Relaxed structures: Fm-3m NaBr(100) on R-3m RbLaO2(10-14)

8 cells of NaBr(100) on 5 of RbLaO2(10-14), with [011] along [3-2-1-1]; the film is strained by +4.5% and −0.1% in the plane and −0.6% along its normal. The learned potential PET-MAD placed the film on the substrate, for up to three pairs of terminations. DFT then relaxed up to 6 Å on each side of the interface, with the rest of the substrate held and the rest of the film rigid, and the same atoms of each slab alone.

The interface (56 Br, 35 La, 56 Na, 70 O and 35 Rb atoms), relaxed in r2SCAN+rVV10:
252
Lattice="3.7224 7.7844 0 -14.8894 7.7844 0 0 0 51.2" pbc="T T F"
Rb -7.441 4.903 6.885
Rb -3.719 4.903 6.885
Rb 0.004 4.903 6.885
Rb -11.164 12.687 6.885
Rb -7.441 12.687 6.885
O -13.03 7.276 7.087
O -9.307 7.276 7.087
O -5.585 7.276 7.087
O -1.862 7.276 7.087
O 1.86 7.276 7.087
La -0.002 0.943 7.202
La -11.169 8.727 7.202
La -7.446 8.727 7.202
La -3.724 8.727 7.202
La -0.002 8.727 7.202
O -1.861 2.611 7.385
O -13.028 10.395 7.385
O -9.306 10.395 7.385
O -5.584 10.395 7.385
O -1.861 10.395 7.385
O 0.003 1.218 9.527
O -11.164 9.002 9.527
O -7.442 9.002 9.527
O -3.72 9.002 9.527
O 0.003 9.002 9.527
La -1.864 2.841 9.753
Rb -9.303 6.656 9.821
Rb -5.58 6.656 9.821
Rb -1.858 6.656 9.821
Rb 1.865 6.656 9.821
La -13.031 10.625 9.753
La -9.309 10.625 9.753
La -5.586 10.625 9.753
La -1.864 10.625 9.753
Rb -9.303 14.44 9.821
O -7.444 4.396 10.032
O -3.722 4.396 10.032
O 0 4.396 10.032
O -11.167 12.181 10.032
O -7.445 12.181 10.032
O -5.584 2.97 12.244
O -1.861 2.97 12.244
O -13.028 10.754 12.244
O -9.306 10.754 12.244
O -5.584 10.754 12.244
Rb 0 0.665 12.482
La -7.445 4.557 12.482
La -3.722 4.557 12.482
La 0 4.557 12.482
Rb -11.167 8.449 12.482
Rb -7.445 8.449 12.482
Rb -3.722 8.449 12.482
Rb 0 8.449 12.482
La -11.167 12.341 12.482
La -7.445 12.341 12.482
O -9.306 6.144 12.72
O -5.584 6.144 12.72
O -1.861 6.144 12.72
O 1.861 6.144 12.72
O -9.306 13.928 12.72
O -7.445 4.75 14.932
O -3.722 4.75 14.932
O 0 4.75 14.932
O -11.167 12.534 14.932
O -7.445 12.534 14.932
Rb -1.861 2.445 15.17
La -9.306 6.337 15.17
La -5.584 6.337 15.17
La -1.861 6.337 15.17
La 1.861 6.337 15.17
Rb -13.028 10.229 15.17
Rb -9.306 10.229 15.17
Rb -5.583 10.229 15.17
Rb -1.861 10.229 15.17
La -9.306 14.121 15.17
O 0 0.139 15.408
O -11.167 7.924 15.408
O -7.445 7.923 15.408
O -3.722 7.924 15.408
O 0 7.923 15.408
O -9.306 6.53 17.619
O -5.584 6.53 17.619
O -1.861 6.53 17.619
O 1.861 6.53 17.619
O -9.306 14.314 17.619
La 0 0.332 17.857
Rb -7.445 4.224 17.857
Rb -3.722 4.224 17.857
Rb 0 4.224 17.857
La -11.167 8.117 17.857
La -7.445 8.117 17.857
La -3.722 8.117 17.857
La 0 8.117 17.857
Rb -11.167 12.009 17.857
Rb -7.445 12.009 17.857
O -1.861 1.919 18.095
O -13.028 9.703 18.095
O -9.306 9.703 18.095
O -5.584 9.703 18.095
O -1.861 9.703 18.095
O -0.018 0.517 20.306
O -11.159 8.293 20.311
O -7.416 8.305 20.314
O -3.741 8.296 20.324
O 0.008 8.312 20.326
Rb -9.296 6.027 20.528
Rb -1.844 5.994 20.52
Rb 1.861 5.992 20.518
Rb -9.333 13.793 20.507
La -1.858 2.079 20.58
Rb -5.575 6.021 20.591
La -13.03 9.841 20.578
La -9.3 9.862 20.558
La -5.573 9.883 20.569
La -1.871 9.868 20.583
O 0.011 3.675 20.826
O -11.175 11.454 20.821
O -7.433 11.524 20.805
O -3.737 3.71 20.865
O -3.716 11.522 20.85
O -9.243 10.103 22.902
O -1.906 10.075 22.924
O -1.862 2.299 23.007
O -13.021 10.038 22.98
O -5.597 10.131 22.957
La -7.463 11.789 23.109
La -7.483 3.922 23.209
La -3.696 3.877 23.198
La 0.033 3.943 23.171
O -1.85 5.355 23.209
O 1.894 5.381 23.239
La -11.159 11.666 23.152
O -9.36 13.169 23.224
O -9.294 5.468 23.32
Rb -7.425 7.854 23.327
Rb -11.188 15.521 23.318
Rb -3.684 7.732 23.397
Rb -11.166 7.791 23.396
Rb 0.006 7.809 23.368
O -5.563 5.321 23.7
Na -5.506 5.338 25.983
Na -9.122 6.706 26.544
Br -0.741 9.859 26.471
Br -10.187 10.063 26.466
Br 0.975 4.085 26.595
Br -2.698 6.128 26.631
Br 2.902 7.998 26.646
Br -6.438 8.083 26.613
Br -4.482 11.73 26.602
Br -8.205 13.86 26.616
Na -1.786 3.11 26.686
Na -12.931 9.068 26.685
Na -11.024 12.979 26.662
Na 0.113 6.928 26.804
Na -3.542 8.979 26.837
Na -7.342 10.883 26.81
Br -5.471 5.075 29.512
Br -9.182 7.023 29.507
Na -10.12 9.935 29.498
Na -0.818 10.003 29.501
Br -1.744 3.129 29.571
Na 1.041 4.103 29.566
Na -2.717 6.037 29.553
Br 0.111 7.025 29.611
Na -6.384 7.937 29.556
Na 2.907 8.004 29.581
Br -12.908 8.982 29.567
Br -3.597 8.976 29.629
Br -7.325 10.919 29.608
Na -4.494 11.896 29.563
Br -11.053 12.864 29.553
Na -8.247 13.853 29.552
Na -1.743 3.134 32.494
Br 1.049 4.107 32.494
Na -5.465 5.08 32.494
Br -2.674 6.053 32.494
Na -9.188 7.026 32.494
Na 0.118 7.026 32.494
Br -6.396 7.999 32.494
Br 2.91 7.999 32.494
Na -12.91 8.972 32.494
Na -3.604 8.972 32.494
Br -10.118 9.945 32.494
Br -0.813 9.945 32.494
Na -7.327 10.918 32.494
Br -4.535 11.892 32.494
Na -11.049 12.865 32.494
Br -8.257 13.838 32.494
Br -1.743 3.134 35.42
Na 1.049 4.107 35.42
Br -5.465 5.08 35.42
Na -2.674 6.053 35.42
Br -9.188 7.026 35.42
Br 0.118 7.026 35.42
Na -6.396 7.999 35.42
Na 2.91 7.999 35.42
Br -12.91 8.972 35.42
Br -3.604 8.972 35.42
Na -10.118 9.945 35.42
Na -0.813 9.945 35.42
Br -7.327 10.918 35.42
Na -4.535 11.892 35.42
Br -11.049 12.865 35.42
Na -8.257 13.838 35.42
Na -1.743 3.134 38.347
Br 1.049 4.107 38.347
Na -5.465 5.08 38.347
Br -2.674 6.053 38.347
Na -9.188 7.026 38.347
Na 0.118 7.026 38.347
Br -6.396 7.999 38.347
Br 2.91 7.999 38.347
Na -12.91 8.972 38.347
Na -3.604 8.972 38.347
Br -10.118 9.945 38.347
Br -0.813 9.945 38.347
Na -7.327 10.918 38.347
Br -4.535 11.892 38.347
Na -11.049 12.865 38.347
Br -8.257 13.838 38.347
Br -1.742 3.134 41.26
Na 1.059 4.114 41.297
Br -5.465 5.08 41.26
Na -2.663 6.06 41.297
Br -9.187 7.027 41.26
Br 0.119 7.027 41.26
Na -6.386 8.006 41.297
Na 2.92 8.006 41.297
Br -12.909 8.973 41.26
Br -3.604 8.973 41.26
Na -10.108 9.952 41.297
Na -0.802 9.952 41.297
Br -7.326 10.919 41.26
Na -4.525 11.898 41.297
Br -11.048 12.865 41.26
Na -8.247 13.844 41.297
Na -1.741 3.136 44.138
Na -5.463 5.082 44.138
Na -9.185 7.028 44.138
Na 0.121 7.028 44.138
Na -12.908 8.974 44.138
Na -3.602 8.974 44.138
Na -7.324 10.92 44.138
Na -11.046 12.866 44.138
Br 1.05 4.106 44.261
Br -2.673 6.052 44.261
Br -6.395 7.998 44.261
Br 2.911 7.998 44.261
Br -10.117 9.944 44.261
Br -0.811 9.944 44.261
Br -4.534 11.891 44.261
Br -8.256 13.837 44.261

The strained slab of Fm-3m NaBr(100) alone (56 Br and 56 Na atoms), relaxed in r2SCAN+rVV10:
112
Lattice="3.7224 7.7844 0 -14.8894 7.7844 0 0 0 30.72" pbc="T T F"
Br 1.056 4.098 6.521
Br -2.667 6.047 6.52
Br -6.387 7.993 6.519
Br 2.915 7.991 6.52
Br -10.112 9.931 6.521
Br -0.807 9.941 6.521
Br -4.53 11.891 6.522
Br -8.253 13.828 6.521
Na -1.738 3.123 6.642
Na -5.456 5.079 6.645
Na -9.179 7.006 6.641
Na 0.129 7.009 6.642
Na -12.899 8.967 6.643
Na -3.595 8.966 6.639
Na -7.323 10.905 6.642
Na -11.04 12.856 6.642
Br -1.74 3.13 9.517
Na 1.054 4.1 9.479
Br -5.461 5.077 9.517
Na -2.665 6.05 9.477
Br -9.185 7.023 9.518
Br 0.122 7.023 9.517
Na -6.392 7.996 9.476
Na 2.916 7.991 9.477
Br -12.908 8.966 9.517
Br -3.601 8.969 9.517
Na -10.113 9.939 9.478
Na -0.808 9.941 9.477
Br -7.324 10.914 9.517
Na -4.533 11.887 9.478
Br -11.046 12.858 9.517
Na -8.252 13.832 9.476
Na -1.74 3.129 12.434
Br 1.052 4.102 12.434
Na -5.462 5.075 12.434
Br -2.67 6.048 12.434
Na -9.184 7.021 12.434
Na 0.121 7.021 12.434
Br -6.393 7.994 12.434
Br 2.913 7.994 12.434
Na -12.907 8.967 12.434
Na -3.601 8.967 12.434
Br -10.115 9.94 12.434
Br -0.809 9.94 12.434
Na -7.323 10.913 12.434
Br -4.531 11.886 12.434
Na -11.046 12.859 12.434
Br -8.254 13.832 12.434
Br -1.74 3.129 15.36
Na 1.052 4.102 15.36
Br -5.462 5.075 15.36
Na -2.67 6.048 15.36
Br -9.184 7.021 15.36
Br 0.121 7.021 15.36
Na -6.393 7.994 15.36
Na 2.913 7.994 15.36
Br -12.907 8.967 15.36
Br -3.601 8.967 15.36
Na -10.115 9.94 15.36
Na -0.809 9.94 15.36
Br -7.323 10.913 15.36
Na -4.531 11.886 15.36
Br -11.046 12.859 15.36
Na -8.254 13.832 15.36
Na -1.74 3.129 18.287
Br 1.052 4.102 18.287
Na -5.462 5.075 18.287
Br -2.67 6.048 18.287
Na -9.184 7.021 18.287
Na 0.121 7.021 18.287
Br -6.393 7.994 18.287
Br 2.913 7.994 18.287
Na -12.907 8.967 18.287
Na -3.601 8.967 18.287
Br -10.115 9.94 18.287
Br -0.809 9.94 18.287
Na -7.323 10.913 18.287
Br -4.531 11.886 18.287
Na -11.046 12.859 18.287
Br -8.254 13.832 18.287
Br -1.739 3.129 21.2
Na 1.062 4.108 21.237
Br -5.461 5.075 21.2
Na -2.66 6.054 21.237
Br -9.184 7.021 21.2
Br 0.122 7.021 21.2
Na -6.382 8.001 21.237
Na 2.924 8.001 21.237
Br -12.906 8.967 21.2
Br -3.6 8.967 21.2
Na -10.105 9.947 21.237
Na -0.799 9.947 21.237
Br -7.323 10.913 21.2
Na -4.521 11.893 21.237
Br -11.045 12.859 21.2
Na -8.243 13.839 21.237
Na -1.737 3.13 24.078
Na -5.46 5.076 24.078
Na -9.182 7.022 24.078
Na 0.124 7.022 24.078
Na -12.904 8.969 24.078
Na -3.598 8.969 24.078
Na -7.321 10.915 24.078
Na -11.043 12.861 24.078
Br 1.053 4.101 24.201
Br -2.669 6.047 24.201
Br -6.391 7.993 24.201
Br 2.914 7.993 24.201
Br -10.114 9.939 24.201
Br -0.808 9.939 24.201
Br -4.53 11.885 24.201
Br -8.253 13.831 24.201
